Relaxed structures from a DFT study of Li in place of Al at the 180° domain wall on (11-20) in wurtzite AlN

They can include metastable forms and reference structures, such as a clean host or a free molecule. Learned potentials proposed many of the starting structures, and made any amorphous part.

The defect with the wall at one place (Al119LiN120, charge -2), relaxed in r2SCAN+rVV10:
240
Lattice="9.9454 0 0 0 10.7515 0 -0.0003 2.6871 23.3518" pbc="T T T"
N 2.802 2.968 0.822
Al 4.716 2.98 0.82
N 7.772 2.969 0.821
Al 9.687 2.981 0.823
N 0.315 4.745 0.821
Al 2.229 4.731 0.819
N 5.286 4.745 0.819
Al 7.201 4.733 0.818
N 2.801 8.344 0.819
N 7.773 8.345 0.819
Al 4.716 8.356 0.818
Al 9.687 8.357 0.819
N 0.315 10.12 0.821
Al 2.229 10.107 0.819
N 5.287 10.12 0.819
Al 7.202 10.109 0.817
N 2.811 0.276 2.35
Al 4.702 0.274 2.343
N 7.783 0.276 2.349
Al 9.675 0.275 2.343
Al 2.215 2.062 2.344
Al 7.188 2.063 2.344
Al 4.702 5.65 2.342
N 2.811 5.652 2.349
N 7.783 5.652 2.349
Al 9.674 5.651 2.342
N 0.324 7.437 2.349
Al 2.215 7.438 2.342
N 5.297 7.436 2.349
Al 7.188 7.439 2.342
N 0.324 2.061 2.353
N 5.297 2.06 2.351
N 2.806 2.959 3.899
Al 4.704 2.961 3.901
N 7.778 2.959 3.899
Al 9.677 2.962 3.901
N 0.319 4.754 3.895
Al 2.217 4.751 3.899
N 5.293 4.753 3.897
Al 7.19 4.752 3.9
N 2.806 8.335 3.897
Al 4.704 8.337 3.9
N 7.778 8.335 3.897
Al 9.676 8.338 3.899
N 0.319 10.13 3.897
Al 2.217 10.127 3.9
N 5.292 10.129 3.898
Al 7.19 10.128 3.9
N 0.324 2.06 5.446
N 5.297 2.06 5.447
N 2.812 5.652 5.443
N 7.783 5.652 5.446
N 0.325 7.437 5.444
N 5.297 7.436 5.446
N 2.811 11.027 5.446
N 7.783 11.028 5.447
Al 2.215 2.062 5.457
Al 7.189 2.063 5.459
Al 4.703 5.649 5.456
Al 9.675 5.65 5.454
Al 2.216 7.438 5.456
Al 7.188 7.439 5.457
Al 4.702 11.025 5.458
Al 9.675 11.026 5.457
N 2.802 2.967 6.976
Al 4.716 2.979 6.983
N 7.774 2.969 6.978
Al 9.689 2.981 6.982
N 0.319 4.743 6.966
Al 2.231 4.731 6.977
N 5.287 4.743 6.974
Al 7.202 4.733 6.983
N 2.802 8.344 6.975
N 7.773 8.345 6.976
Al 4.716 8.355 6.982
Al 9.688 8.357 6.979
N 0.316 10.12 6.974
Al 2.229 10.107 6.981
N 5.287 10.12 6.977
Al 7.202 10.108 6.983
Al 2.901 2.044 8.626
Al 7.878 2.046 8.629
N 4.818 2.054 8.607
N 9.792 2.054 8.603
Al 0.418 5.668 8.616
N 2.335 5.655 8.598
Al 5.388 5.666 8.625
N 7.301 5.656 8.606
Al 2.902 7.418 8.624
N 4.817 7.431 8.605
Al 7.876 7.417 8.625
N 9.791 7.432 8.598
Al 0.416 11.043 8.624
N 2.333 11.03 8.605
Al 5.389 11.043 8.626
N 7.304 11.033 8.608
N 2.314 2.962 10.136
N 7.29 2.964 10.142
N 4.797 4.744 10.131
Al 2.906 4.751 10.15
N 9.777 4.75 10.107
Al 0.424 8.329 10.149
N 2.316 8.338 10.134
N 7.287 8.339 10.135
Al 2.912 10.12 10.147
N 4.803 10.12 10.137
Al 7.886 10.122 10.149
N 9.776 10.116 10.128
Al 0.42 2.967 10.153
Al 5.399 2.963 10.151
Al 7.892 4.753 10.156
Al 5.398 8.332 10.151
N 9.779 2.039 11.672
Al 2.899 2.063 11.705
N 4.799 2.057 11.683
Al 7.887 2.064 11.712
Al 0.406 5.631 11.725
N 2.314 5.645 11.678
Al 5.388 5.643 11.705
N 7.273 5.652 11.681
Al 2.894 7.431 11.71
N 4.793 7.439 11.687
Al 7.879 7.432 11.708
N 9.773 7.44 11.679
Al 0.421 11.018 11.696
N 2.321 11.018 11.683
Al 5.392 11.022 11.704
N 7.287 11.02 11.688
N 9.727 4.68 13.131
N 2.311 2.946 13.24
N 7.271 2.943 13.247
Al 0.401 2.98 13.248
Al 5.384 2.959 13.249
N 4.8 4.734 13.222
N 2.312 8.34 13.238
N 7.271 8.335 13.233
Al 2.895 10.119 13.25
N 4.795 10.13 13.242
Al 7.883 10.113 13.25
N 9.776 10.138 13.226
Al 2.877 4.76 13.271
Al 7.904 4.751 13.259
Al 0.402 8.316 13.274
Al 5.385 8.332 13.253
N 9.769 2.05 14.799
Al 2.888 2.066 14.799
N 4.789 2.057 14.799
Al 7.876 2.061 14.799
Li 0.41 5.64 14.799
N 2.453 5.643 14.798
Al 5.339 5.643 14.799
N 7.251 5.642 14.799
Al 2.876 7.41 14.799
Al 7.903 7.424 14.799
N 4.799 7.461 14.799
N 9.727 7.559 14.799
Al 0.407 11.015 14.799
N 2.309 11.017 14.799
Al 5.386 11.021 14.799
N 7.284 11.012 14.799
Al 0.4 2.981 16.349
Al 5.384 2.959 16.348
Al 2.877 4.759 16.326
Al 7.902 4.751 16.338
Al 0.401 8.317 16.323
Al 5.384 8.332 16.344
Al 2.894 10.119 16.347
Al 7.883 10.113 16.347
N 2.31 2.946 16.358
N 7.27 2.942 16.351
N 4.799 4.734 16.377
N 2.311 8.34 16.36
N 7.27 8.335 16.365
N 4.794 10.13 16.356
N 9.775 10.139 16.372
N 9.726 4.681 16.467
Al 2.897 2.064 17.895
Al 7.885 2.064 17.889
Al 0.404 5.629 17.875
N 2.312 5.646 17.918
Al 5.385 5.642 17.895
N 7.271 5.652 17.917
Al 2.892 7.431 17.89
N 4.792 7.438 17.91
Al 7.877 7.432 17.892
N 9.771 7.439 17.918
Al 0.419 11.018 17.904
N 2.319 11.019 17.914
Al 5.39 11.021 17.896
N 7.285 11.02 17.909
N 4.797 12.808 17.914
N 9.777 12.79 17.925
Al 0.415 2.966 19.44
Al 5.394 2.961 19.442
Al 2.9 4.752 19.443
Al 7.888 4.754 19.437
Al 0.419 8.327 19.444
Al 5.393 8.33 19.442
Al 2.907 10.121 19.446
Al 7.881 10.123 19.443
N 2.316 2.957 19.464
N 7.292 2.959 19.459
N 4.799 4.748 19.47
N 9.78 4.755 19.493
N 2.318 8.333 19.466
N 7.289 8.334 19.465
N 4.805 10.124 19.463
N 9.778 10.12 19.471
Al 0.428 5.65 21.012
Al 5.4 5.647 21.003
N 2.32 5.651 21.019
N 7.289 5.65 21.014
Al 2.913 7.435 21.003
N 4.804 7.434 21.012
Al 7.886 7.435 21.002
N 9.776 7.436 21.019
Al 0.427 11.025 21.003
N 2.319 11.026 21.012
Al 5.401 11.024 21.002
N 7.291 11.027 21.01
Al 2.912 12.813 21.001
N 4.804 12.809 21.011
Al 7.888 12.814 20.999
N 9.777 12.81 21.015
Al 0.416 2.98 22.527
N 2.333 2.966 22.543
Al 5.39 2.979 22.525
N 7.305 2.967 22.541
Al 2.904 4.73 22.529
N 4.819 4.742 22.545
Al 7.877 4.732 22.526
N 2.333 8.343 22.544
N 7.304 8.344 22.543
Al 0.417 8.356 22.528
Al 5.389 8.354 22.525
Al 2.903 10.107 22.527
N 4.818 10.119 22.542
Al 7.876 10.107 22.525
N 9.791 10.12 22.545
N 9.792 4.743 22.553

The defect with the wall at one place (Al119LiN120, charge -2), relaxed in r2SCAN+rVV10:
240
Lattice="9.9454 0 0 0 10.7515 0 -0.0003 2.6871 23.3518" pbc="T T T"
N 2.796 2.97 0.813
Al 4.711 2.98 0.832
N 7.767 2.967 0.811
Al 9.684 2.979 0.83
N 0.308 4.742 0.809
Al 2.222 4.734 0.835
N 5.282 4.743 0.813
Al 7.199 4.733 0.832
N 2.799 8.344 0.811
N 7.765 8.343 0.804
Al 4.712 8.354 0.831
Al 9.682 8.357 0.821
N 0.308 10.12 0.804
Al 2.224 10.106 0.831
N 5.283 10.119 0.811
Al 7.198 10.106 0.83
N 2.813 0.276 2.34
N 7.784 0.275 2.34
N 0.324 2.053 2.334
N 5.297 2.057 2.343
N 2.81 5.652 2.347
N 7.786 5.651 2.342
N 0.323 7.439 2.312
N 5.303 7.433 2.337
Al 2.214 2.059 2.355
Al 7.188 2.057 2.352
Al 4.701 5.652 2.356
Al 9.68 5.656 2.358
Al 2.208 7.442 2.361
Al 7.195 7.439 2.356
Al 4.702 11.021 2.357
Al 9.676 11.018 2.356
N 2.813 2.957 3.893
Al 4.708 2.959 3.909
N 7.779 2.955 3.889
Al 9.679 2.955 3.901
N 0.321 4.728 3.878
N 5.301 4.746 3.889
Al 2.213 4.752 3.917
Al 7.201 4.751 3.911
N 2.827 8.34 3.886
Al 4.713 8.331 3.91
N 7.786 8.334 3.884
Al 9.695 8.319 3.93
N 0.327 10.129 3.885
Al 2.221 10.12 3.914
N 5.307 10.127 3.893
Al 7.206 10.119 3.916
N 0.373 7.369 5.336
N 0.324 2.076 5.432
N 5.305 2.067 5.448
N 7.788 5.634 5.446
N 5.301 7.423 5.428
N 2.83 11.024 5.439
N 7.788 11.028 5.443
Al 2.217 2.051 5.455
Al 7.206 2.057 5.456
N 2.829 5.631 5.453
Al 4.715 5.647 5.455
Al 9.699 5.669 5.454
Al 2.197 7.44 5.464
Al 7.223 7.448 5.477
Al 4.715 11.021 5.459
Al 9.698 11.006 5.48
N 2.816 2.949 7.005
Al 4.714 2.958 7.005
N 7.791 2.954 7.005
Al 9.694 2.952 7.005
N 0.331 4.738 7.005
Al 2.224 4.749 7.005
N 5.311 4.745 7.005
Al 7.212 4.754 7.005
N 2.85 8.331 7.005
Al 4.761 8.332 7.005
N 7.649 8.332 7.004
Li 9.689 8.331 7.005
Al 2.198 10.113 7.005
Al 7.224 10.098 7.005
N 0.374 10.248 7.004
N 5.301 10.15 7.005
Al 2.197 7.44 8.545
Al 7.223 7.448 8.531
Al 4.716 11.021 8.55
Al 9.699 11.006 8.528
N 0.325 2.076 8.578
Al 2.217 2.05 8.553
N 5.306 2.067 8.562
Al 7.206 2.056 8.553
N 2.83 5.631 8.556
Al 4.716 5.647 8.554
N 7.789 5.634 8.564
Al 9.699 5.67 8.555
N 5.301 7.423 8.582
N 2.83 11.023 8.571
N 7.789 11.028 8.566
N 0.374 7.37 8.674
N 2.815 2.957 10.115
Al 4.71 2.958 10.102
N 7.781 2.956 10.12
Al 9.681 2.954 10.11
N 0.323 4.727 10.13
N 5.303 4.745 10.12
Al 2.215 4.753 10.094
Al 7.203 4.752 10.1
N 2.829 8.341 10.123
Al 4.715 8.33 10.101
N 7.787 8.334 10.124
Al 9.696 8.318 10.082
N 0.329 10.128 10.123
Al 2.223 10.121 10.098
N 5.309 10.126 10.116
Al 7.208 10.12 10.096
Al 2.218 2.06 11.649
Al 4.706 5.65 11.648
Al 9.685 5.654 11.646
Al 2.212 7.443 11.643
Al 7.199 7.441 11.649
Al 4.707 11.018 11.648
Al 9.681 11.015 11.649
N 0.322 2.057 11.677
N 5.295 2.061 11.669
Al 7.193 2.058 11.652
N 2.808 5.647 11.665
N 7.784 5.646 11.67
N 0.32 7.444 11.699
N 5.3 7.437 11.676
N 2.811 11.022 11.671
N 7.782 11.021 11.672
N 2.809 2.964 13.216
Al 4.699 2.961 13.207
N 7.781 2.963 13.218
Al 9.673 2.962 13.209
N 0.322 4.746 13.22
N 5.295 4.746 13.217
Al 2.212 4.751 13.205
Al 7.187 4.75 13.207
N 2.811 8.338 13.22
Al 4.7 8.335 13.209
N 7.78 8.34 13.225
Al 9.671 8.338 13.218
N 0.323 10.124 13.225
Al 2.213 10.123 13.208
N 5.296 10.122 13.218
Al 7.187 10.123 13.209
Al 2.223 2.044 14.731
Al 7.196 2.043 14.732
N 5.281 2.056 14.747
N 2.795 5.655 14.747
Al 4.71 5.668 14.731
N 7.767 5.654 14.749
Al 9.683 5.668 14.732
Al 2.222 7.42 14.732
Al 7.196 7.419 14.734
N 2.796 11.032 14.748
Al 4.71 11.043 14.731
N 7.767 11.032 14.749
Al 9.683 11.044 14.734
N 0.308 2.057 14.751
N 0.307 7.431 14.759
N 5.281 7.431 14.751
Al 0.412 2.981 16.376
N 2.327 2.968 16.377
Al 5.384 2.98 16.375
N 7.299 2.968 16.377
Al 2.898 4.732 16.375
N 4.813 4.744 16.377
Al 7.871 4.731 16.376
N 9.785 4.744 16.378
N 2.328 8.344 16.379
N 7.298 8.343 16.38
Al 0.413 8.356 16.381
Al 5.384 8.355 16.377
Al 2.899 10.108 16.376
N 4.813 10.12 16.377
Al 7.871 10.107 16.376
N 9.785 10.12 16.378
Al 2.912 2.062 17.9
N 4.803 2.06 17.907
Al 7.885 2.062 17.9
N 9.776 2.061 17.907
Al 5.398 5.649 17.9
Al 0.425 5.65 17.901
N 2.317 5.652 17.907
N 7.289 5.651 17.907
Al 2.912 7.438 17.901
N 4.803 7.436 17.909
Al 7.885 7.438 17.902
N 9.776 7.436 17.91
Al 0.426 11.026 17.9
N 2.317 11.028 17.907
Al 5.398 11.025 17.9
N 7.289 11.027 17.907
Al 0.423 2.961 19.457
N 2.321 2.959 19.455
Al 5.396 2.961 19.458
N 7.294 2.959 19.455
Al 2.91 4.751 19.458
N 4.808 4.753 19.456
Al 7.883 4.751 19.457
N 9.781 4.753 19.455
Al 0.423 8.337 19.459
N 2.321 8.334 19.457
Al 5.396 8.336 19.459
N 7.294 8.334 19.456
Al 2.91 10.127 19.458
N 4.807 10.129 19.454
Al 7.883 10.127 19.456
N 9.78 10.129 19.453
Al 5.398 5.649 21.015
Al 0.425 5.65 21.014
N 2.317 5.652 21.004
N 7.289 5.651 21.003
Al 2.911 7.438 21.017
N 4.803 7.435 21.005
Al 7.885 7.437 21.015
N 9.776 7.436 21.004
Al 0.425 11.026 21.011
N 2.317 11.028 21.003
Al 5.397 11.025 21.014
N 7.287 11.027 21.001
Al 2.912 12.814 21.015
N 4.803 12.812 21.003
Al 7.884 12.813 21.014
N 9.775 12.812 21.002
Al 0.412 2.98 22.537
N 2.327 2.969 22.533
Al 5.384 2.979 22.54
N 7.298 2.968 22.533
Al 2.898 4.732 22.54
N 4.812 4.743 22.535
Al 7.871 4.731 22.538
N 9.784 4.744 22.532
N 2.326 8.344 22.536
N 7.298 8.342 22.534
Al 0.411 8.356 22.54
Al 5.384 8.355 22.541
Al 2.897 10.108 22.541
N 4.813 10.118 22.532
Al 7.869 10.106 22.535
N 9.781 10.118 22.524

The defect with the wall at one place (Al119LiN120, charge -2), relaxed in r2SCAN+rVV10:
240
Lattice="9.9454 0 0 0 10.7515 0 -0.0003 2.6871 23.3518" pbc="T T T"
N 2.797 2.967 0.814
Al 4.712 2.98 0.823
N 7.769 2.967 0.814
Al 9.684 2.981 0.822
N 0.31 4.745 0.815
Al 2.225 4.731 0.822
N 5.283 4.744 0.815
Al 7.198 4.732 0.823
N 2.797 8.343 0.816
N 7.769 8.343 0.816
Al 4.712 8.355 0.824
Al 9.684 8.356 0.825
N 0.31 10.12 0.812
Al 2.225 10.107 0.822
N 5.283 10.12 0.814
Al 7.198 10.107 0.822
N 2.808 0.276 2.343
Al 4.699 0.273 2.346
N 7.78 0.276 2.344
Al 9.671 0.274 2.343
N 0.321 2.061 2.343
Al 2.212 2.062 2.346
N 5.294 2.06 2.345
Al 7.185 2.062 2.347
Al 4.699 5.649 2.348
N 2.808 5.651 2.345
N 7.78 5.651 2.346
Al 9.671 5.65 2.347
N 0.321 7.436 2.346
Al 2.212 7.437 2.348
N 5.294 7.435 2.346
Al 7.185 7.438 2.349
N 2.804 2.959 3.891
Al 4.701 2.96 3.905
N 7.776 2.959 3.893
Al 9.674 2.961 3.902
N 0.317 4.754 3.892
Al 2.214 4.75 3.904
N 5.29 4.752 3.894
Al 7.188 4.751 3.906
N 2.804 8.333 3.893
Al 4.702 8.335 3.906
N 7.776 8.334 3.896
Al 9.674 8.337 3.906
N 0.317 10.128 3.884
Al 2.214 10.126 3.902
N 5.291 10.127 3.89
Al 7.188 10.127 3.905
N 0.323 2.059 5.435
N 5.296 2.059 5.443
N 2.81 5.651 5.441
N 7.781 5.652 5.446
N 0.321 7.435 5.443
N 5.297 7.434 5.444
N 2.813 11.027 5.435
N 7.781 11.027 5.441
Al 2.212 2.058 5.458
Al 7.187 2.061 5.462
Al 4.701 5.649 5.462
Al 9.673 5.65 5.462
Al 2.211 7.437 5.461
Al 7.189 7.44 5.467
Al 4.701 11.024 5.458
Al 9.674 11.024 5.454
N 0.325 10.121 6.947
N 2.799 2.963 6.97
Al 4.71 2.973 6.988
N 7.774 2.968 6.972
Al 9.69 2.971 6.984
N 0.319 4.734 6.965
Al 2.23 4.725 6.979
N 5.285 4.739 6.975
Al 7.201 4.729 6.987
N 2.8 8.342 6.971
N 7.774 8.347 6.98
Al 4.712 8.355 6.985
Al 9.692 8.364 6.994
Al 2.225 10.11 6.981
N 5.284 10.115 6.967
Al 7.201 10.113 6.993
Al 2.887 2.036 8.629
Al 7.879 2.036 8.63
N 4.802 2.054 8.608
N 9.792 2.053 8.597
N 2.337 5.648 8.599
Al 0.42 5.658 8.617
Al 5.385 5.666 8.625
N 7.297 5.654 8.608
Al 2.893 7.418 8.625
N 4.81 7.424 8.602
Al 7.886 7.419 8.633
N 9.795 7.404 8.591
Al 0.408 11.024 8.643
N 2.334 11.025 8.595
Al 5.377 11.04 8.626
N 7.277 11.041 8.604
N 9.726 10.05 10.02
N 2.312 2.966 10.136
Al 5.394 2.958 10.147
N 7.274 2.963 10.13
Al 2.904 4.74 10.143
N 4.797 4.75 10.141
Al 7.892 4.735 10.143
N 9.777 4.757 10.124
N 2.312 8.324 10.137
Al 5.393 8.336 10.142
N 7.272 8.322 10.144
Al 0.41 8.357 10.139
N 4.801 10.105 10.121
Al 7.909 10.125 10.149
Al 0.411 2.942 10.169
Al 2.888 10.131 10.165
Al 2.881 2.032 11.696
Al 7.907 2.047 11.697
N 4.803 2.085 11.694
N 9.731 2.182 11.694
Al 0.41 5.639 11.696
N 2.313 5.64 11.693
Al 5.391 5.646 11.697
N 7.288 5.636 11.694
Al 2.892 7.439 11.696
N 4.793 7.432 11.694
Al 7.88 7.436 11.696
N 9.773 7.425 11.693
Li 0.411 11.015 11.694
N 2.454 11.017 11.693
Al 5.344 11.019 11.697
N 7.256 11.017 11.694
Al 0.404 2.94 13.218
Al 5.386 2.955 13.24
Al 2.896 4.742 13.242
Al 7.885 4.737 13.243
Al 5.386 8.334 13.243
N 7.272 8.318 13.246
Al 0.403 8.356 13.243
Al 2.878 10.135 13.221
Al 7.905 10.126 13.234
N 2.313 2.963 13.256
N 7.272 2.959 13.261
N 4.796 4.754 13.252
N 9.777 4.761 13.267
N 2.313 8.321 13.253
N 4.801 10.11 13.272
N 9.729 10.056 13.362
Al 2.893 2.055 14.786
N 4.792 2.061 14.806
Al 7.878 2.055 14.787
N 9.772 2.063 14.813
Al 0.421 5.641 14.799
N 2.32 5.642 14.809
Al 5.391 5.645 14.792
N 7.286 5.644 14.805
Al 2.898 7.438 14.79
N 4.798 7.432 14.81
Al 7.887 7.439 14.784
N 9.778 7.414 14.82
Al 0.405 11.005 14.77
N 2.313 11.021 14.814
Al 5.387 11.017 14.791
N 7.272 11.027 14.812
Al 0.418 2.95 16.34
Al 5.392 2.953 16.339
Al 2.907 4.745 16.343
Al 7.881 4.747 16.341
Al 0.414 8.34 16.337
Al 5.393 8.336 16.34
Al 2.9 10.128 16.34
Al 7.888 10.13 16.334
N 2.317 2.957 16.361
N 7.288 2.958 16.36
N 4.804 4.747 16.358
N 9.777 4.743 16.366
N 2.315 8.333 16.359
N 7.291 8.335 16.354
N 4.799 10.123 16.365
N 9.779 10.13 16.387
Al 2.908 2.061 17.896
N 4.806 2.061 17.91
Al 7.881 2.061 17.895
N 9.778 2.063 17.916
Al 0.421 5.646 17.896
N 2.321 5.646 17.909
Al 5.395 5.645 17.895
N 7.293 5.647 17.908
Al 2.907 7.439 17.894
N 4.806 7.437 17.909
Al 7.883 7.44 17.892
N 9.78 7.437 17.912
Al 0.423 11.023 17.905
N 2.322 11.023 17.916
Al 5.395 11.02 17.895
N 7.291 11.021 17.911
Al 0.424 2.96 19.449
Al 5.397 2.958 19.446
Al 2.911 4.75 19.447
Al 7.884 4.75 19.446
Al 0.423 8.336 19.447
Al 5.397 8.334 19.446
Al 2.911 10.126 19.45
Al 7.884 10.126 19.447
N 2.323 2.958 19.462
N 7.295 2.958 19.461
N 4.809 4.751 19.46
N 9.781 4.752 19.463
N 2.322 8.333 19.461
N 7.295 8.333 19.459
N 4.809 10.126 19.463
N 9.781 10.127 19.471
Al 0.428 5.65 21.007
Al 5.401 5.649 21.006
N 2.319 5.65 21.008
N 7.291 5.65 21.007
Al 2.914 7.436 21.006
N 4.805 7.434 21.008
Al 7.887 7.437 21.005
N 9.778 7.435 21.009
Al 0.428 11.025 21.011
N 2.319 11.026 21.011
Al 5.401 11.024 21.007
N 7.291 11.026 21.009
Al 2.914 12.812 21.006
N 4.805 12.81 21.008
Al 7.887 12.812 21.006
N 9.778 12.811 21.01
Al 0.415 2.98 22.53
N 2.33 2.967 22.538
Al 5.387 2.979 22.53
N 7.302 2.966 22.538
Al 2.901 4.731 22.53
N 4.816 4.743 22.538
Al 7.873 4.731 22.53
N 9.789 4.744 22.538
N 2.33 8.342 22.538
N 7.302 8.342 22.538
Al 0.414 8.355 22.531
Al 5.387 8.354 22.53
Al 2.901 10.106 22.532
N 4.816 10.118 22.54
Al 7.874 10.106 22.531
N 9.789 10.119 22.542

The defect with the wall at one place (Al119LiN120, charge -2), relaxed in r2SCAN+rVV10:
240
Lattice="9.9454 0 0 0 10.7515 0 -0.0003 2.6871 23.3518" pbc="T T T"
N 2.794 2.967 0.814
Al 4.709 2.98 0.822
N 7.766 2.967 0.814
Al 9.681 2.981 0.822
N 0.307 4.745 0.815
Al 2.222 4.731 0.823
N 5.28 4.744 0.815
Al 7.195 4.731 0.823
N 2.794 8.342 0.816
N 7.766 8.343 0.816
Al 4.709 8.356 0.823
Al 9.681 8.356 0.824
N 0.307 10.12 0.812
Al 2.222 10.106 0.822
N 5.28 10.12 0.813
Al 7.195 10.107 0.822
N 2.804 0.276 2.343
Al 4.694 0.274 2.345
N 7.775 0.276 2.343
Al 9.666 0.275 2.342
N 0.317 2.061 2.343
Al 2.208 2.061 2.345
N 5.289 2.06 2.345
Al 7.18 2.062 2.346
Al 4.694 5.65 2.347
N 2.804 5.651 2.345
N 7.776 5.652 2.345
Al 9.667 5.651 2.346
N 0.317 7.436 2.346
Al 2.208 7.437 2.347
N 5.29 7.436 2.346
Al 7.181 7.438 2.348
N 2.798 2.959 3.891
Al 4.696 2.959 3.906
N 7.77 2.96 3.892
Al 9.669 2.961 3.904
N 0.312 4.753 3.891
Al 2.21 4.751 3.906
N 5.285 4.752 3.893
Al 7.183 4.752 3.906
N 2.799 8.334 3.893
Al 4.697 8.335 3.907
N 7.771 8.335 3.894
Al 9.67 8.337 3.908
N 0.312 10.128 3.884
Al 2.21 10.127 3.904
N 5.285 10.127 3.89
Al 7.183 10.128 3.904
N 0.311 2.064 5.437
N 5.285 2.064 5.444
N 2.8 5.647 5.444
N 7.772 5.649 5.445
N 0.311 7.44 5.445
N 5.288 7.439 5.445
N 2.801 11.023 5.438
N 7.77 11.024 5.439
Al 9.668 11.024 5.448
Al 2.208 2.061 5.455
Al 7.183 2.063 5.456
Al 4.697 5.648 5.457
Al 9.67 5.649 5.455
Al 2.208 7.439 5.457
Al 7.187 7.442 5.461
Al 4.697 11.022 5.454
N 2.802 2.961 6.99
Al 4.69 2.959 7.014
N 7.774 2.966 6.991
Al 9.667 2.955 7.014
N 0.318 4.742 6.985
Al 2.207 4.743 7.012
N 5.291 4.745 6.993
Al 7.183 4.749 7.014
N 2.807 8.337 6.991
Al 4.696 8.338 7.015
N 7.779 8.34 6.999
Al 9.673 8.345 7.027
N 0.321 10.127 6.967
Al 2.205 10.125 7.011
N 5.29 10.121 6.986
Al 7.183 10.13 7.019
Al 2.216 2.035 8.539
Al 7.189 2.044 8.537
N 0.309 2.054 8.517
N 5.271 2.057 8.526
N 2.803 5.648 8.522
Al 4.712 5.665 8.535
N 7.769 5.654 8.527
Al 9.689 5.665 8.527
N 0.327 7.41 8.513
Al 2.226 7.413 8.535
N 5.285 7.426 8.523
Al 7.202 7.422 8.545
N 2.8 11.029 8.514
Al 4.71 11.036 8.537
N 7.748 11.045 8.518
Al 9.682 11.028 8.54
N 9.8 4.752 10.141
N 4.814 10.107 10.141
N 9.766 10.051 10.055
Al 0.404 2.958 10.194
N 2.333 2.966 10.153
Al 5.379 2.979 10.178
N 7.282 2.971 10.155
Al 2.892 4.722 10.172
N 4.81 4.748 10.162
Al 7.888 4.717 10.175
N 2.341 8.325 10.154
N 7.284 8.333 10.171
Al 0.415 8.371 10.173
Al 5.38 8.358 10.175
Al 2.865 10.118 10.191
Al 7.922 10.102 10.185
Al 2.887 2.027 11.692
Al 7.915 2.044 11.689
N 4.803 2.079 11.698
N 9.733 2.175 11.698
Al 0.42 5.64 11.693
N 2.315 5.643 11.697
Al 5.401 5.648 11.692
N 7.292 5.64 11.696
Al 2.904 7.436 11.693
N 4.796 7.428 11.698
Al 7.89 7.435 11.692
N 9.777 7.42 11.695
Li 0.424 11.021 11.691
N 2.445 11.02 11.7
Al 5.358 11.021 11.69
N 7.262 11.019 11.696
Al 0.409 2.938 13.219
Al 5.391 2.955 13.242
Al 2.902 4.741 13.245
Al 7.89 4.735 13.245
Al 5.392 8.335 13.247
N 7.278 8.317 13.247
Al 0.41 8.355 13.247
Al 2.883 10.134 13.222
Al 7.91 10.125 13.238
N 2.319 2.962 13.255
N 7.277 2.957 13.259
N 4.803 4.754 13.251
N 9.782 4.761 13.266
N 2.319 8.319 13.253
N 4.806 10.111 13.269
N 9.732 10.054 13.365
Al 2.896 2.054 14.785
N 4.796 2.061 14.806
Al 7.882 2.055 14.786
N 9.775 2.062 14.813
Al 0.425 5.639 14.799
N 2.324 5.641 14.81
Al 5.395 5.644 14.792
N 7.29 5.643 14.805
Al 2.902 7.438 14.79
N 4.802 7.431 14.81
Al 7.891 7.439 14.784
N 9.782 7.412 14.82
Al 0.409 11.004 14.771
N 2.317 11.02 14.815
Al 5.389 11.017 14.79
N 7.275 11.027 14.813
Al 0.421 2.949 16.341
Al 5.395 2.953 16.339
Al 2.909 4.745 16.344
Al 7.883 4.747 16.341
Al 0.417 8.339 16.337
Al 5.396 8.335 16.341
Al 2.902 10.127 16.341
Al 7.89 10.13 16.334
N 2.32 2.956 16.361
N 7.291 2.958 16.36
N 4.807 4.746 16.359
N 9.78 4.742 16.366
N 2.318 8.332 16.36
N 7.294 8.334 16.354
N 4.801 10.122 16.365
N 9.782 10.129 16.388
Al 2.909 2.06 17.896
N 4.807 2.061 17.91
Al 7.883 2.06 17.895
N 9.78 2.062 17.916
Al 0.423 5.645 17.896
N 2.322 5.645 17.91
Al 5.397 5.645 17.895
N 7.294 5.647 17.908
Al 2.909 7.439 17.894
N 4.808 7.436 17.909
Al 7.885 7.44 17.892
N 9.781 7.436 17.912
Al 0.424 11.022 17.905
N 2.323 11.022 17.916
Al 5.396 11.019 17.895
N 7.292 11.021 17.911
Al 0.425 2.959 19.449
Al 5.398 2.958 19.446
Al 2.911 4.749 19.448
Al 7.884 4.75 19.446
Al 0.424 8.335 19.447
Al 5.398 8.334 19.447
Al 2.912 10.125 19.45
Al 7.885 10.126 19.447
N 2.323 2.958 19.462
N 7.295 2.958 19.46
N 4.809 4.75 19.46
N 9.782 4.752 19.463
N 2.323 8.333 19.461
N 7.295 8.333 19.459
N 4.809 10.125 19.463
N 9.781 10.126 19.471
Al 0.427 5.65 21.007
N 2.318 5.65 21.008
Al 5.4 5.648 21.006
N 7.29 5.65 21.007
Al 2.913 7.436 21.006
N 4.804 7.434 21.008
Al 7.886 7.436 21.005
N 9.777 7.435 21.009
Al 0.427 11.025 21.011
N 2.318 11.026 21.011
Al 5.4 11.024 21.007
N 7.29 11.026 21.009
Al 2.913 12.812 21.007
N 4.804 12.81 21.008
Al 7.886 12.812 21.006
N 9.777 12.811 21.01
Al 0.413 2.98 22.53
N 2.328 2.966 22.538
Al 5.385 2.979 22.529
N 7.3 2.966 22.538
Al 2.899 4.73 22.53
N 4.814 4.743 22.538
Al 7.872 4.73 22.529
N 9.787 4.744 22.538
N 2.328 8.341 22.539
N 7.301 8.342 22.538
Al 0.413 8.355 22.531
Al 5.385 8.355 22.53
Al 2.899 10.105 22.532
N 4.815 10.119 22.54
Al 7.872 10.106 22.531
N 9.787 10.119 22.542
